Relaxed structures from a DFT study of MgCp2 adsorbed on hydroxylated monoclinic ZrO2(-111), with 4.5 bridging OH per nm²

They can include metastable forms and reference structures, such as a clean host or a free molecule. Learned potentials proposed many of the starting structures, and made any amorphous part.

A slab (C10H22MgO78Zr36), relaxed in r2SCAN+rVV10 with the first 45 atoms held:
147
Lattice="11.9703 0 0 -4.9808 11.1149 0 0 0 31" pbc="T T F"
H 0.136 2.003 5.001
H 6.455 5.707 5.001
H 0.808 9.414 5
H 7.439 2.711 5.131
H 1.79 6.416 5.131
H -3.862 10.115 5.135
O -0.314 2.757 5.399
O 6.005 6.461 5.4
O 0.357 10.167 5.4
O 7.946 3.331 5.665
O 2.297 7.037 5.664
O -3.355 10.739 5.665
O 10.665 0.424 6.316
O 5.014 4.129 6.315
O -0.636 7.834 6.316
O 4.149 0.677 6.63
O 8.146 0.699 6.563
Zr 9.684 2.355 6.648
O -1.501 4.382 6.631
O 2.496 4.404 6.561
Zr 4.033 6.059 6.648
O -3.155 8.109 6.562
O 4.819 8.087 6.63
Zr -1.617 9.764 6.647
Zr 3.741 2.632 7.046
Zr -1.91 6.337 7.046
Zr 4.411 10.042 7.046
Zr 6.226 0.108 7.101
Zr 0.575 3.813 7.1
Zr 6.894 7.518 7.101
O 1.75 2.014 7.175
O 8.07 5.719 7.178
O 2.42 9.424 7.178
Zr 0.501 0.4 7.405
Zr 6.821 4.106 7.405
Zr 1.17 7.811 7.405
O 5.89 2.14 7.743
O 0.24 5.845 7.743
O 6.559 9.55 7.743
O -0.659 2.231 8.026
O 5.661 5.936 8.027
O 0.011 9.641 8.027
O 8.57 3.07 8.241
O 2.919 6.775 8.241
O -2.731 10.48 8.24
O 3.79 3.005 8.981
O -1.864 6.691 8.991
O 4.466 10.427 8.993
O 6.685 0.184 9.31
O 1.021 3.897 9.31
O 7.354 7.59 9.332
O 0.24 0.318 9.542
O 6.569 4.018 9.542
O 0.917 7.729 9.544
Zr 5.565 2.024 9.839
Zr -0.092 5.734 9.84
Zr 6.218 9.45 9.868
O 4.25 0.468 10.035
O 4.92 7.879 10.032
O -1.403 4.163 10.087
Zr -0.274 2.334 10.167
Zr 6.042 6.032 10.164
Zr 0.389 9.748 10.166
Zr 8.614 3.524 10.29
Zr 2.97 7.263 10.255
Zr -2.683 10.965 10.251
O 9.748 1.727 10.428
O 4.084 5.44 10.386
O -1.57 9.135 10.392
Zr 8.434 0.16 10.595
Zr 2.776 3.872 10.57
Zr -2.877 7.567 10.589
O 1.779 1.877 10.872
O 8.111 5.528 10.927
O 2.461 9.296 10.896
O 7.287 1.981 11.096
O 1.647 5.695 11.102
O -3.995 9.413 11.104
O 4.565 2.954 11.411
O -1.08 6.637 11.421
O 5.224 10.338 11.465
O -0.233 2.77 12.224
O 6.085 6.465 12.185
O 0.426 10.173 12.186
O 3.326 7.336 12.377
O -2.322 11.068 12.39
O 8.922 3.546 12.545
O 8.155 0.089 12.719
O 2.441 3.739 12.667
O -3.223 7.45 12.673
Zr 1.536 1.758 13.025
Zr 2.171 9.182 13.021
Zr 7.816 5.456 13.052
O 0.245 0.172 13.292
Zr 2.148 5.784 13.319
O 0.955 7.584 13.322
Zr -3.559 9.477 13.312
Zr 7.68 2.008 13.428
Zr 4.562 3.237 13.36
Zr -1.047 6.984 13.357
Zr 5.26 10.694 13.455
O 5.696 1.423 13.59
O 6.595 3.837 13.555
O 6.469 8.87 13.688
Zr -1.235 3.608 13.799
O 0.211 5.197 13.817
O 4.18 5.207 13.78
Zr 4.964 7.255 13.757
O -1.474 8.918 13.777
Zr -0.707 10.94 13.775
O -2.3 5.453 13.98
O 3.983 9.153 14.038
O 9.784 1.61 14.191
O 3.292 1.775 14.157
O 0.48 2.559 14.742
O 6.691 6.343 14.748
O 1.091 10.059 14.747
O 3.047 6.837 15.027
O -2.674 10.532 15.01
H 1.622 10.735 15.195
H 1.84 0.159 15.412
H 0.969 3.023 15.426
H 6.505 5.636 15.377
O 7.641 1.672 15.53
H 2.596 7.574 15.453
H 5.925 9.632 15.569
H -0.819 4.704 15.979
H 6.885 1.942 16.056
H 8.628 5.588 16.092
Mg 9.479 1.357 16.258
C 5.492 10.272 16.326
C -1.663 4.153 16.392
H 3.334 9.676 16.364
C 9.025 4.736 16.618
C 4.163 10.168 16.848
H -4.624 11.107 17.246
C 6.283 10.924 17.314
C 10.477 3.129 17.379
H -0.572 2.607 17.595
C 8.403 4.054 17.654
H 7.411 4.246 18.04
C 9.29 3.061 18.132
C 4.149 10.786 18.107
C 10.442 0.115 18.4
H 3.284 10.894 18.748
H 9.102 2.397 18.962
H 10.744 0.646 19.292

A slab (C10H22MgO78Zr36), relaxed in r2SCAN+rVV10 with the first 45 atoms held:
147
Lattice="11.9703 0 0 -4.9808 11.1149 0 0 0 31" pbc="T T F"
H 0.136 2.003 5.001
H 6.455 5.707 5.001
H 0.808 9.414 5
H 7.439 2.711 5.131
H 1.79 6.416 5.131
H -3.862 10.115 5.135
O -0.314 2.757 5.399
O 6.005 6.461 5.4
O 0.357 10.167 5.4
O 7.946 3.331 5.665
O 2.297 7.037 5.664
O -3.355 10.739 5.665
O 10.665 0.424 6.316
O 5.014 4.129 6.315
O -0.636 7.834 6.316
O 4.149 0.677 6.63
O 8.146 0.699 6.563
Zr 9.684 2.355 6.648
O -1.501 4.382 6.631
O 2.496 4.404 6.561
Zr 4.033 6.059 6.648
O -3.155 8.109 6.562
O 4.819 8.087 6.63
Zr -1.617 9.764 6.647
Zr 3.741 2.632 7.046
Zr -1.91 6.337 7.046
Zr 4.411 10.042 7.046
Zr 6.226 0.108 7.101
Zr 0.575 3.813 7.1
Zr 6.894 7.518 7.101
O 1.75 2.014 7.175
O 8.07 5.719 7.178
O 2.42 9.424 7.178
Zr 0.501 0.4 7.405
Zr 6.821 4.106 7.405
Zr 1.17 7.811 7.405
O 5.89 2.14 7.743
O 0.24 5.845 7.743
O 6.559 9.55 7.743
O -0.659 2.231 8.026
O 5.661 5.936 8.027
O 0.011 9.641 8.027
O 8.57 3.07 8.241
O 2.919 6.775 8.241
O -2.731 10.48 8.24
O 3.795 3.016 8.993
O -1.857 6.71 8.982
O 4.456 10.399 8.988
O 6.684 0.181 9.328
O 1.035 3.891 9.312
O 7.341 7.599 9.311
O 0.246 0.321 9.542
O 6.56 4.022 9.542
O 0.92 7.723 9.543
Zr -0.082 5.73 9.84
Zr 6.227 9.439 9.841
Zr 5.55 2.039 9.863
O 4.251 0.468 10.031
O -1.401 4.173 10.031
O 4.918 7.869 10.089
Zr -0.283 2.34 10.165
Zr 6.049 6.038 10.17
Zr 0.393 9.737 10.165
Zr 8.616 3.559 10.256
Zr 2.966 7.231 10.291
Zr -2.679 10.967 10.25
O 9.73 1.73 10.394
O 4.096 5.431 10.429
O -1.561 9.141 10.39
Zr 8.422 0.162 10.583
Zr 2.78 3.866 10.597
Zr -2.873 7.571 10.57
O 1.788 1.884 10.896
O 8.1 5.582 10.877
O 2.461 9.236 10.926
O 7.302 2.001 11.105
O 1.64 5.69 11.102
O -3.996 9.402 11.086
O -1.082 6.645 11.416
O 5.229 10.354 11.412
O 4.552 2.924 11.461
O -0.241 2.777 12.187
O 6.086 6.463 12.222
O 0.44 10.188 12.187
O 8.976 3.661 12.395
O -2.332 11.033 12.375
O 3.292 7.267 12.553
O 8.08 0.04 12.673
O 2.499 3.793 12.721
O -3.201 7.444 12.664
Zr 1.495 1.766 13.02
Zr 7.85 5.469 13.045
Zr 2.173 9.169 13.055
O 0.276 0.175 13.345
Zr 7.743 2.07 13.319
O 6.565 3.867 13.287
Zr -3.499 9.491 13.303
Zr 5.253 10.688 13.349
Zr 4.592 3.271 13.441
Zr 2.051 5.723 13.432
Zr -1.08 6.941 13.362
O 0.949 7.553 13.527
O 6.505 8.893 13.63
O 5.801 1.462 13.722
O 0.072 5.134 13.653
O 9.825 1.515 13.772
Zr -1.377 3.534 13.777
Zr 5.125 7.342 13.797
O -1.461 8.911 13.775
Zr -0.683 10.953 13.758
O 3.312 1.732 14.023
O 3.998 9.171 14.048
O -2.35 5.474 14.15
O 4.134 5.29 14.188
O 6.766 6.268 14.721
O 0.408 2.626 14.753
O 1.039 10.036 14.76
O 8.629 3.126 15.019
O -2.613 10.526 15.024
H 0.938 3.277 15.232
H 8.169 3.862 15.438
H 0.816 9.322 15.366
H 1.909 0.143 15.453
O 2.056 5.599 15.567
H 7.029 6.603 15.598
H 5.193 2.184 15.682
H 1.228 5.694 16.042
H 5.961 9.505 15.973
H 2.543 2.26 16.245
Mg 3.882 5.044 16.213
H 3.529 8.397 16.221
C 4.702 2.81 16.416
C 5.724 8.586 16.486
C 4.462 7.968 16.554
C 3.324 2.769 16.786
C 6.628 7.855 17.284
C 5.398 3.504 17.443
C 4.586 6.853 17.436
H 7.672 8.094 17.437
H 6.465 3.676 17.473
C 5.928 6.796 17.875
C 3.185 3.454 18.006
H 3.746 6.412 17.97
C 4.467 3.89 18.416
H 2.261 3.6 18.548
H 6.343 6.067 18.554
H 4.681 4.46 19.308

A slab (C10H22MgO78Zr36), relaxed in r2SCAN+rVV10 with the first 45 atoms held:
147
Lattice="11.9703 0 0 -4.9808 11.1149 0 0 0 31" pbc="T T F"
H 0.136 2.003 5.001
H 6.455 5.707 5.001
H 0.808 9.414 5
H 7.439 2.711 5.131
H 1.79 6.416 5.131
H -3.862 10.115 5.135
O -0.314 2.757 5.399
O 6.005 6.461 5.4
O 0.357 10.167 5.4
O 7.946 3.331 5.665
O 2.297 7.037 5.664
O -3.355 10.739 5.665
O 10.665 0.424 6.316
O 5.014 4.129 6.315
O -0.636 7.834 6.316
O 4.149 0.677 6.63
O 8.146 0.699 6.563
Zr 9.684 2.355 6.648
O -1.501 4.382 6.631
O 2.496 4.404 6.561
Zr 4.033 6.059 6.648
O -3.155 8.109 6.562
O 4.819 8.087 6.63
Zr -1.617 9.764 6.647
Zr 3.741 2.632 7.046
Zr -1.91 6.337 7.046
Zr 4.411 10.042 7.046
Zr 6.226 0.108 7.101
Zr 0.575 3.813 7.1
Zr 6.894 7.518 7.101
O 1.75 2.014 7.175
O 8.07 5.719 7.178
O 2.42 9.424 7.178
Zr 0.501 0.4 7.405
Zr 6.821 4.106 7.405
Zr 1.17 7.811 7.405
O 5.89 2.14 7.743
O 0.24 5.845 7.743
O 6.559 9.55 7.743
O -0.659 2.231 8.026
O 5.661 5.936 8.027
O 0.011 9.641 8.027
O 8.57 3.07 8.241
O 2.919 6.775 8.241
O -2.731 10.48 8.24
O 3.797 3.017 8.993
O -1.859 6.712 8.98
O 4.457 10.398 8.991
O 6.685 0.179 9.334
O 1.035 3.89 9.31
O 7.341 7.604 9.31
O 0.247 0.319 9.544
O 6.56 4.023 9.541
O 0.919 7.724 9.543
Zr -0.085 5.73 9.84
Zr 6.227 9.438 9.841
Zr 5.549 2.04 9.867
O 4.252 0.467 10.034
O -1.4 4.172 10.03
O 4.916 7.868 10.082
Zr -0.28 2.339 10.166
Zr 8.62 3.558 10.248
Zr 6.047 6.04 10.167
Zr 0.391 9.737 10.168
Zr 2.965 7.229 10.29
Zr -2.68 10.97 10.255
O 9.732 1.724 10.396
O 4.098 5.431 10.431
O -1.567 9.146 10.385
Zr 8.425 0.156 10.589
Zr 2.784 3.863 10.594
Zr -2.874 7.578 10.569
O 1.791 1.888 10.893
O 8.101 5.583 10.867
O 2.461 9.233 10.931
O 7.307 2.004 11.101
O 1.639 5.685 11.096
O -4.005 9.402 11.102
O -1.091 6.654 11.413
O 5.234 10.333 11.425
O 4.555 2.921 11.466
O -0.24 2.768 12.185
O 6.091 6.485 12.22
O 0.426 10.159 12.195
O 8.988 3.666 12.385
O -2.329 11.047 12.375
O 3.285 7.255 12.547
O 8.079 0.045 12.675
O 2.505 3.792 12.717
O -3.212 7.448 12.666
Zr 1.504 1.772 13.021
Zr 7.862 5.47 13.021
Zr 2.162 9.156 13.055
O 0.277 0.178 13.314
Zr 7.748 2.079 13.296
O 6.566 3.885 13.265
Zr -3.51 9.494 13.314
Zr 2.029 5.711 13.421
Zr -1.087 6.951 13.361
Zr 5.265 10.69 13.36
Zr 4.596 3.29 13.455
O 0.942 7.541 13.508
O 0.047 5.132 13.591
O 5.818 1.472 13.729
O 9.826 1.512 13.781
Zr -1.372 3.536 13.774
Zr 5.084 7.311 13.796
O -1.477 8.924 13.764
O 6.519 8.906 13.819
Zr -0.693 10.952 13.768
O 3.323 1.74 14.038
O 4.005 9.167 14.013
O 4.14 5.313 14.18
O -2.355 5.483 14.156
O 0.426 2.654 14.745
O 6.803 6.262 14.733
O 1.045 10.045 14.752
O 8.616 3.128 15.006
O -2.616 10.546 15.021
H 0.959 3.336 15.185
H 1.516 10.649 15.335
H 8.146 3.869 15.406
H 7.286 6.715 15.43
H 1.917 0.168 15.452
H 5.269 2.269 15.544
O 1.994 5.329 15.517
H 1.25 5.627 16.046
H 5.423 8.382 15.963
H 2.785 8.971 16.024
C 4.854 2.891 16.326
Mg 3.845 5.078 16.256
H 2.692 2.308 16.383
C 4.633 7.767 16.393
C 3.299 8.228 16.607
C 3.534 2.775 16.87
C 5.673 3.484 17.331
H 6.736 3.662 17.251
C 4.906 6.802 17.417
H 5.868 6.359 17.633
C 2.755 7.537 17.679
H 1.745 7.638 18.052
C 3.553 3.331 18.156
C 3.74 6.659 18.191
C 4.877 3.742 18.445
H 2.703 3.419 18.818
H 3.627 6.018 19.05
H 5.203 4.223 19.356

A slab (C10H22MgO78Zr36), relaxed in r2SCAN+rVV10 with the first 45 atoms held:
147
Lattice="11.9703 0 0 -4.9808 11.1149 0 0 0 31" pbc="T T F"
H 0.136 2.003 5.001
H 6.455 5.707 5.001
H 0.808 9.414 5
H 7.439 2.711 5.131
H 1.79 6.416 5.131
H -3.862 10.115 5.135
O -0.314 2.757 5.399
O 6.005 6.461 5.4
O 0.357 10.167 5.4
O 7.946 3.331 5.665
O 2.297 7.037 5.664
O -3.355 10.739 5.665
O 10.665 0.424 6.316
O 5.014 4.129 6.315
O -0.636 7.834 6.316
O 4.149 0.677 6.63
O 8.146 0.699 6.563
Zr 9.684 2.355 6.648
O -1.501 4.382 6.631
O 2.496 4.404 6.561
Zr 4.033 6.059 6.648
O -3.155 8.109 6.562
O 4.819 8.087 6.63
Zr -1.617 9.764 6.647
Zr 3.741 2.632 7.046
Zr -1.91 6.337 7.046
Zr 4.411 10.042 7.046
Zr 6.226 0.108 7.101
Zr 0.575 3.813 7.1
Zr 6.894 7.518 7.101
O 1.75 2.014 7.175
O 8.07 5.719 7.178
O 2.42 9.424 7.178
Zr 0.501 0.4 7.405
Zr 6.821 4.106 7.405
Zr 1.17 7.811 7.405
O 5.89 2.14 7.743
O 0.24 5.845 7.743
O 6.559 9.55 7.743
O -0.659 2.231 8.026
O 5.661 5.936 8.027
O 0.011 9.641 8.027
O 8.57 3.07 8.241
O 2.919 6.775 8.241
O -2.731 10.48 8.24
O 3.797 2.999 8.994
O -1.861 6.7 8.988
O 4.471 10.419 8.993
O 6.689 0.2 9.322
O 1.032 3.897 9.322
O 7.347 7.603 9.322
O 0.238 0.316 9.547
O 6.569 4.015 9.542
O 0.907 7.719 9.544
Zr 5.549 2.028 9.835
Zr -0.085 5.739 9.846
Zr 6.217 9.45 9.883
O 4.248 0.466 10.03
O -1.399 4.169 10.049
O 4.913 7.877 10.036
Zr -0.272 2.332 10.178
Zr 6.04 6.041 10.163
Zr 0.388 9.748 10.166
Zr 8.632 3.569 10.259
Zr 2.966 7.25 10.26
Zr -2.685 10.955 10.254
O 9.731 1.741 10.434
O 4.086 5.426 10.392
O -1.563 9.131 10.396
Zr 8.457 0.131 10.586
Zr 2.778 3.864 10.598
Zr -2.883 7.569 10.584
O 1.802 1.866 10.863
O 8.094 5.571 10.893
O 2.445 9.275 10.879
O 7.3 1.997 11.119
O 1.649 5.687 11.113
O -4.004 9.405 11.107
O -1.11 6.606 11.434
O 4.598 2.931 11.455
O 5.218 10.335 11.485
O -0.211 2.753 12.203
O 6.082 6.483 12.186
O 0.424 10.207 12.186
O 3.312 7.331 12.383
O -2.348 11.041 12.387
O 8.933 3.683 12.462
O 8.087 0.029 12.682
O 2.44 3.729 12.69
O -3.226 7.458 12.676
Zr 1.535 1.732 13.003
Zr 2.167 9.161 13.018
Zr 7.812 5.504 13.055
Zr 7.708 2.032 13.194
O 0.216 0.184 13.317
Zr 2.13 5.773 13.342
O 0.929 7.565 13.309
Zr -3.59 9.486 13.335
Zr 4.598 3.238 13.409
Zr -1.075 6.978 13.373
Zr 5.208 10.737 13.516
O 6.641 3.843 13.562
O 6.456 8.869 13.719
O 5.827 1.438 13.808
Zr -1.292 3.64 13.774
O 0.168 5.18 13.764
O 4.194 5.204 13.77
Zr 4.96 7.272 13.761
O -1.488 8.919 13.786
Zr -0.703 10.92 13.785
O 9.639 1.651 13.934
O 3.341 1.729 14.076
O -2.358 5.492 14.111
O 3.96 9.158 14.055
O 0.528 2.543 14.779
O 6.669 6.343 14.764
O 1.038 9.968 14.754
O 3.053 6.849 15.014
O -2.668 10.55 15.016
H 1.178 3.181 15.176
H 1.535 10.617 15.265
H 6.449 5.625 15.368
H 1.88 0.181 15.451
H 2.621 7.583 15.466
H 5.842 9.592 15.748
O 10.254 3.52 15.837
H 3.097 4.45 15.899
H 3.29 10.362 16.115
H 9.975 4.355 16.218
C 5.497 10.466 16.285
Mg -0.361 2.34 16.62
C 2.397 3.976 16.577
C 4.156 10.808 16.581
H 3.279 1.956 16.925
H 0.958 5.628 16.96
C 11.311 0.07 17.184
C 2.524 2.693 17.162
C 1.295 4.623 17.175
H -4.588 10.984 17.354
C 9.131 0.637 17.61
C 10.465 0.855 18.014
H 8.26 1.11 18.041
C 1.508 2.546 18.12
C 0.733 3.749 18.127
H 1.393 1.713 18.801
H -0.054 3.993 18.83
H 10.778 1.432 18.877

A slab (H12O78Zr36), relaxed in r2SCAN+rVV10 with the first 45 atoms held:
126
Lattice="11.9703 0 0 -4.9808 11.1149 0 0 0 27" pbc="T T F"
H 0.136 2.003 5.001
H 6.455 5.707 5.001
H 0.808 9.414 5
H 7.439 2.711 5.131
H 1.79 6.416 5.131
H -3.862 10.115 5.135
O -0.314 2.757 5.399
O 6.005 6.461 5.4
O 0.357 10.167 5.4
O 7.946 3.331 5.665
O 2.297 7.037 5.664
O -3.355 10.739 5.665
O 10.665 0.424 6.316
O 5.014 4.129 6.315
O -0.636 7.834 6.316
O 4.149 0.677 6.63
O 8.146 0.699 6.563
Zr 9.684 2.355 6.648
O -1.501 4.382 6.631
O 2.496 4.404 6.561
Zr 4.033 6.059 6.648
O -3.155 8.109 6.562
O 4.819 8.087 6.63
Zr -1.617 9.764 6.647
Zr 3.741 2.632 7.046
Zr -1.91 6.337 7.046
Zr 4.411 10.042 7.046
Zr 6.226 0.108 7.101
Zr 0.575 3.813 7.1
Zr 6.894 7.518 7.101
O 1.75 2.014 7.175
O 8.07 5.719 7.178
O 2.42 9.424 7.178
Zr 0.501 0.4 7.405
Zr 6.821 4.106 7.405
Zr 1.17 7.811 7.405
O 5.89 2.14 7.743
O 0.24 5.845 7.743
O 6.559 9.55 7.743
O -0.659 2.231 8.026
O 5.661 5.936 8.027
O 0.011 9.641 8.027
O 8.57 3.07 8.241
O 2.919 6.775 8.241
O -2.731 10.48 8.24
O 3.789 3.015 8.979
O -1.86 6.703 9
O 4.473 10.433 8.989
O 6.679 0.179 9.303
O 1.028 3.905 9.307
O 7.36 7.597 9.333
O 0.243 0.308 9.541
O 6.567 4.03 9.541
O 0.912 7.725 9.547
Zr 5.563 2.027 9.837
Zr -0.097 5.734 9.849
Zr 6.228 9.443 9.86
O 4.25 0.462 10.04
O -1.409 4.166 10.041
O 4.92 7.883 10.021
Zr -0.27 2.328 10.126
Zr 6.042 6.043 10.176
Zr 0.392 9.742 10.17
Zr 8.608 3.541 10.286
Zr 2.969 7.271 10.258
Zr -2.676 10.951 10.258
O 9.759 1.732 10.444
O 4.086 5.45 10.405
O -1.567 9.122 10.405
Zr 8.422 0.169 10.58
Zr 2.776 3.879 10.572
Zr -2.876 7.554 10.612
O 1.793 1.867 10.863
O 8.098 5.553 10.927
O 2.459 9.297 10.887
O 7.29 1.986 11.06
O 1.651 5.708 11.112
O -3.997 9.395 11.127
O 4.56 2.96 11.404
O -1.102 6.585 11.469
O 5.22 10.325 11.456
O -0.169 2.871 12.138
O 6.095 6.518 12.202
O 0.427 10.156 12.191
O 3.34 7.379 12.396
O -2.309 11.064 12.396
O 8.916 3.614 12.488
O 8.125 0.072 12.689
O 2.451 3.749 12.672
O -3.213 7.431 12.724
Zr 1.565 1.763 13.012
Zr 2.182 9.195 13.034
Zr 7.829 5.468 13.075
O 0.257 0.203 13.255
Zr 2.151 5.805 13.326
O 0.945 7.586 13.329
Zr -3.555 9.483 13.342
Zr 7.703 2.015 13.432
Zr 4.572 3.249 13.352
Zr -1.054 6.95 13.415
Zr 5.253 10.732 13.401
O 6.592 3.857 13.519
O 5.684 1.425 13.561
Zr -1.224 3.548 13.662
O 0.225 5.19 13.849
O 4.18 5.229 13.79
Zr 4.974 7.292 13.783
O -1.47 8.902 13.805
O 6.477 8.932 13.799
Zr -0.69 10.945 13.774
O 9.841 1.648 13.929
O -2.311 5.376 14.133
O 3.993 9.215 14.11
O 3.29 1.787 14.156
O 0.433 2.573 14.73
O 6.681 6.335 14.775
O 1.1 10.072 14.754
O 3.058 6.876 15.035
O -2.665 10.549 15.018
H 0.956 3.195 15.246
H 1.652 10.737 15.194
H 1.866 0.183 15.426
O 7.662 1.801 15.439
H 6.446 5.601 15.353
H 2.616 7.631 15.441
H 6.832 1.952 15.9
